Relaxed crystal structures

Rb2Ga2O(BO3)2 (P21/c), relaxed in r2SCAN:
{"group": "P2_1/c", "cell": {"a": 8.743, "b": 7.805, "c": 11.949, "beta": 104.01}, "sites": [["Rb", "4e", 0.0316, 0.1262, 0.1261], ["Rb", "4e", 0.4414, 0.6213, 0.8472], ["Ga", "4e", 0.186, 0.5659, 0.1339], ["Ga", "4e", 0.3464, 0.1206, 0.8875], ["B", "4e", 0.1545, 0.0937, 0.4131], ["B", "4e", 0.3137, 0.6322, 0.5615], ["O", "4e", 0.0178, 0.0041, 0.3674], ["O", "4e", 0.1878, 0.7053, 0.5947], ["O", "4e", 0.2116, 0.1994, 0.3408], ["O", "4e", 0.2422, 0.0705, 0.5239], ["O", "4e", 0.2881, 0.027, 0.0122], ["O", "4e", 0.3247, 0.5352, 0.2722], ["O", "4e", 0.4549, 0.7177, 0.58]]}

Li2GaAlO4 (P2/m), relaxed in r2SCAN:
{"group": "P2/m", "cell": {"a": 4.95, "b": 2.852, "c": 5.043, "beta": 109.15}, "sites": [["Ga", "1a", 0, 0, 0], ["Al", "1e", 0.5, 0.5, 0], ["Li", "1f", 0, 0.5, 0.5], ["Li", "1g", 0.5, 0, 0.5], ["O", "2m", 0.731, 0, 0.2183], ["O", "2n", 0.2497, 0.5, 0.2213]]}

Na2GaAlO4 (P2/m), relaxed in r2SCAN:
{"group": "P2/m", "cell": {"a": 5.068, "b": 2.921, "c": 5.562, "beta": 107.68}, "sites": [["Ga", "1a", 0, 0, 0], ["Al", "1e", 0.5, 0.5, 0], ["Na", "1f", 0, 0.5, 0.5], ["Na", "1g", 0.5, 0, 0.5], ["O", "2m", 0.7225, 0, 0.1928], ["O", "2n", 0.2404, 0.5, 0.1948]]}

Li2GaAlO4 (R-3m), relaxed in r2SCAN:
{"group": "R-3m", "cell": {"a": 2.852, "c": 28.61}, "sites": [["Ga", "3a", 0, 0, 0], ["Al", "3b", 0, 0, 0.5], ["Li", "6c", 0, 0, 0.2488], ["O", "6c", 0, 0, 0.3716], ["O", "6c", 0, 0, 0.1315]]}

Li7MgGa3Al4O15 (C2/m), relaxed in r2SCAN:
{"group": "C2/m", "cell": {"a": 14.857, "b": 14.269, "c": 8.149, "beta": 144.24}, "sites": [["Mg", "2a", 0, 0, 0], ["Mg", "2c", 0, 0, 0.5], ["Al", "4g", 0, 0.1988, 0], ["Al", "4g", 0, 0.4002, 0], ["Al", "8j", 0.1669, 0.0998, 0.0069], ["Ga", "4i", 0.337, 0, 0.0072], ["Ga", "8j", 0.1659, 0.299, 0.0008], ["Li", "4h", 0, 0.2043, 0.5], ["Li", "4h", 0, 0.4007, 0.5], ["Li", "8j", 0.1701, 0.1022, 0.4922], ["Li", "8j", 0.1693, 0.3007, 0.5017], ["Li", "4i", 0.3285, 0, 0.4938], ["O", "4i", 0.9809, 0, 0.2227], ["O", "4i", 0.3172, 0, 0.2209], ["O", "4i", 0.6499, 0, 0.218], ["O", "8j", 0.9877, 0.1968, 0.2182], ["O", "8j", 0.3205, 0.1969, 0.2217], ["O", "8j", 0.6488, 0.1988, 0.2169], ["O", "8j", 0.99, 0.3998, 0.2208], ["O", "8j", 0.3257, 0.4005, 0.2238], ["O", "8j", 0.6568, 0.3941, 0.2216]]}

Li7MgGa3Al4O15 (C2/m), relaxed in r2SCAN:
{"group": "C2/m", "cell": {"a": 14.853, "b": 14.287, "c": 5.042, "beta": 109.02}, "sites": [["Mg", "2a", 0, 0, 0], ["Mg", "2d", 0, 0.5, 0.5], ["Al", "4g", 0, 0.1972, 0], ["Al", "4g", 0, 0.3977, 0], ["Al", "8j", 0.1638, 0.0985, -0.0011], ["Ga", "4i", 0.3296, 0, -0.0089], ["Ga", "8j", 0.1666, 0.2981, 0.0013], ["Li", "4h", 0, 0.0962, 0.5], ["Li", "4h", 0, 0.291, 0.5], ["Li", "4i", 0.1598, 0, 0.4911], ["Li", "8j", 0.1632, 0.1968, 0.4948], ["Li", "8j", 0.174, 0.397, 0.5031], ["O", "4i", 0.907, 0, 0.2223], ["O", "4i", 0.2436, 0, 0.2184], ["O", "4i", 0.5759, 0, 0.2219], ["O", "8j", 0.9147, 0.1977, 0.2193], ["O", "8j", 0.2464, 0.196, 0.2214], ["O", "8j", 0.5764, 0.1988, 0.2159], ["O", "8j", 0.918, 0.4024, 0.2237], ["O", "8j", 0.2486, 0.3985, 0.2214], ["O", "8j", 0.583, 0.3939, 0.2195]]}

Li11Mg2Ga5Al6O24 (C2/m), relaxed in r2SCAN:
{"group": "C2/m", "cell": {"a": 9.929, "b": 17.136, "c": 5.797, "beta": 124.68}, "sites": [["Ga", "2a", 0, 0, 0], ["Ga", "4g", 0, 0.3345, 0], ["Ga", "4e", 0.25, 0.25, 0], ["Mg", "2b", 0, 0.5, 0], ["Mg", "2c", 0, 0, 0.5], ["Al", "4g", 0, 0.1663, 0], ["Al", "8j", 0.2542, 0.0832, 0.0078], ["Li", "2d", 0, 0.5, 0.5], ["Li", "4h", 0, 0.1702, 0.5], ["Li", "4h", 0, 0.3357, 0.5], ["Li", "8j", 0.261, 0.0847, 0.5062], ["Li", "4f", 0.25, 0.25, 0.5], ["O", "4i", 0.2427, 0, 0.2198], ["O", "4i", 0.7534, 0, 0.2235], ["O", "8j", 0.2337, 0.1638, 0.216], ["O", "8j", 0.7437, 0.1642, 0.2218], ["O", "8j", 0.9872, 0.0839, 0.22], ["O", "8j", 0.4839, 0.086, 0.2261], ["O", "8j", 0.9935, 0.2469, 0.222]]}

Li11Mg2Ga5Al6O24 (C2/m), relaxed in r2SCAN0:
{"group": "C2/m", "cell": {"a": 9.858, "b": 17.014, "c": 5.755, "beta": 124.69}, "sites": [["Ga", "2a", 0, 0, 0], ["Ga", "4g", 0, 0.3344, 0], ["Ga", "4e", 0.25, 0.25, 0], ["Mg", "2b", 0, 0.5, 0], ["Mg", "2c", 0, 0, 0.5], ["Al", "4g", 0, 0.1663, 0], ["Al", "8j", 0.2542, 0.0832, 0.0078], ["Li", "2d", 0, 0.5, 0.5], ["Li", "4h", 0, 0.1701, 0.5], ["Li", "4h", 0, 0.3358, 0.5], ["Li", "8j", 0.2611, 0.0848, 0.5062], ["Li", "4f", 0.25, 0.25, 0.5], ["O", "4i", 0.2423, 0, 0.2194], ["O", "4i", 0.7534, 0, 0.2233], ["O", "8j", 0.2338, 0.1639, 0.2157], ["O", "8j", 0.7433, 0.1643, 0.2211], ["O", "8j", 0.9872, 0.0838, 0.2196], ["O", "8j", 0.484, 0.0861, 0.2257], ["O", "8j", 0.9932, 0.247, 0.2213]]}

Li11Mg2Ga5Al6O24 (P1), relaxed in r2SCAN:
{"group": "P1", "cell": {"a": 16.057, "b": 6.329, "c": 4.957, "alpha": 89.91, "beta": 89.98, "gamma": 90.08}, "sites": [["Mg", "1a", 0.0227, 0.1232, -0.0044], ["Ga", "1a", 0.362, 0.1269, 0.0036], ["Ga", "1a", 0.6941, 0.1272, -0.0034], ["Al", "1a", 0.3095, 0.8715, 0.5067], ["Al", "1a", 0.64, 0.8755, 0.4987], ["Al", "1a", 0.9714, 0.868, 0.5072], ["Al", "1a", 0.1964, 0.3748, 0], ["Al", "1a", 0.5275, 0.3738, 0.0011], ["Al", "1a", 0.8588, 0.3778, -0.007], ["Ga", "1a", 0.1372, 0.6249, 0.5047], ["Ga", "1a", 0.4749, 0.6263, 0.5013], ["Ga", "1a", 0.8049, 0.627, 0.4962], ["Mg", "1a", 0.139, 0.1212, 0.5009], ["Li", "1a", 0.4753, 0.1236, 0.4974], ["Li", "1a", 0.8068, 0.1236, 0.4904], ["Li", "1a", 0.1968, 0.8725, 0.9952], ["Li", "1a", 0.5297, 0.8756, 0.9945], ["Li", "1a", 0.862, 0.8719, 0.9884], ["Li", "1a", 0.31, 0.3784, 0.5008], ["Li", "1a", 0.6399, 0.3762, 0.4933], ["Li", "1a", 0.9669, 0.371, 0.4987], ["Li", "1a", 0.0202, 0.6187, 0.9932], ["Li", "1a", 0.363, 0.6246, 0.9983], ["Li", "1a", 0.6926, 0.6255, 0.9921], ["O", "1a", 0.1439, 0.1451, 0.8976], ["O", "1a", 0.4711, 0.1459, 0.8977], ["O", "1a", 0.803, 0.147, 0.8908], ["O", "1a", 0.2025, 0.8607, 0.4048], ["O", "1a", 0.5341, 0.8621, 0.396], ["O", "1a", 0.8673, 0.8596, 0.3907], ["O", "1a", 0.3019, 0.364, 0.9017], ["O", "1a", 0.6314, 0.3608, 0.8941], ["O", "1a", 0.9618, 0.3693, 0.8889], ["O", "1a", 0.0303, 0.643, 0.3928], ["O", "1a", 0.3637, 0.6456, 0.3991], ["O", "1a", 0.6942, 0.6478, 0.3926], ["O", "1a", 0.0244, 0.0983, 0.3919], ["O", "1a", 0.3541, 0.1049, 0.3768], ["O", "1a", 0.6869, 0.1062, 0.3695], ["O", "1a", 0.3127, 0.8872, 0.8618], ["O", "1a", 0.6431, 0.8897, 0.8548], ["O", "1a", 0.9749, 0.8696, 0.8569], ["O", "1a", 0.19, 0.386, 0.3608], ["O", "1a", 0.5213, 0.3864, 0.3572], ["O", "1a", 0.8525, 0.388, 0.351], ["O", "1a", 0.1489, 0.6047, 0.874], ["O", "1a", 0.4787, 0.6042, 0.874], ["O", "1a", 0.8066, 0.605, 0.8685]]}
